Relaxed point defects in Sc6N10C3 (C2/m)

Each is one defect in a periodic cell, named by the atoms that it adds and removes. Nearby atoms may have rearranged, and its site needn't be the most stable one. Unless it was free, the lattice is the bulk crystal's, which may come from another functional.

One interstitial He atom (C9HeN30Sc18), relaxed in r2SCAN with the lattice free:
58
Lattice="7.6113 4.924 0.2394 -0.0005 9.8488 0 14.6195 9.848 10.12" pbc="T T T"
N 3.07 4.899 1.029
N 3.069 8.181 1.029
N 3.066 11.465 1.032
Sc 4.349 3.257 1.275
Sc 4.351 6.54 1.273
Sc 4.348 9.824 1.275
N 5.705 4.897 2.235
N 5.705 8.183 2.235
N 5.704 11.465 2.234
C 6.932 4.892 2.348
C 6.932 8.187 2.347
C 6.932 11.464 2.331
N 8.137 11.464 2.446
N 8.135 8.186 2.471
N 8.134 14.741 2.474
Sc 9.567 6.54 2.894
Sc 9.566 9.824 2.888
Sc 9.566 13.103 2.889
N 10.908 8.181 3.884
N 10.907 11.464 3.883
N 10.908 14.747 3.884
Sc 12.243 9.822 4.504
Sc 12.243 13.106 4.504
Sc 12.244 16.388 4.504
N 8.515 6.54 5.143
N 8.515 9.825 5.141
N 8.515 13.103 5.141
N 13.684 11.464 5.21
N 13.684 14.749 5.212
N 13.684 18.027 5.212
C 14.905 11.464 5.296
C 14.905 14.749 5.296
C 14.905 18.027 5.296
Sc 9.957 8.182 5.849
Sc 9.955 11.464 5.849
Sc 9.957 14.746 5.849
N 11.291 9.823 6.469
N 11.291 13.105 6.469
N 11.292 16.389 6.47
Sc 12.633 11.464 7.459
Sc 12.633 14.749 7.465
Sc 12.633 18.028 7.464
N 14.065 9.817 7.879
N 14.065 13.111 7.882
N 14.063 16.388 7.907
C 15.268 13.111 8.006
C 15.267 16.388 8.023
C 15.268 19.665 8.005
N 16.495 13.106 8.118
N 16.495 16.388 8.119
N 16.495 19.67 8.118
Sc 17.851 14.747 9.078
Sc 17.851 18.029 9.078
Sc 17.848 21.313 9.08
N 19.131 13.105 9.324
N 19.133 16.388 9.321
N 19.13 19.672 9.324
He 22.208 16.38 10.357
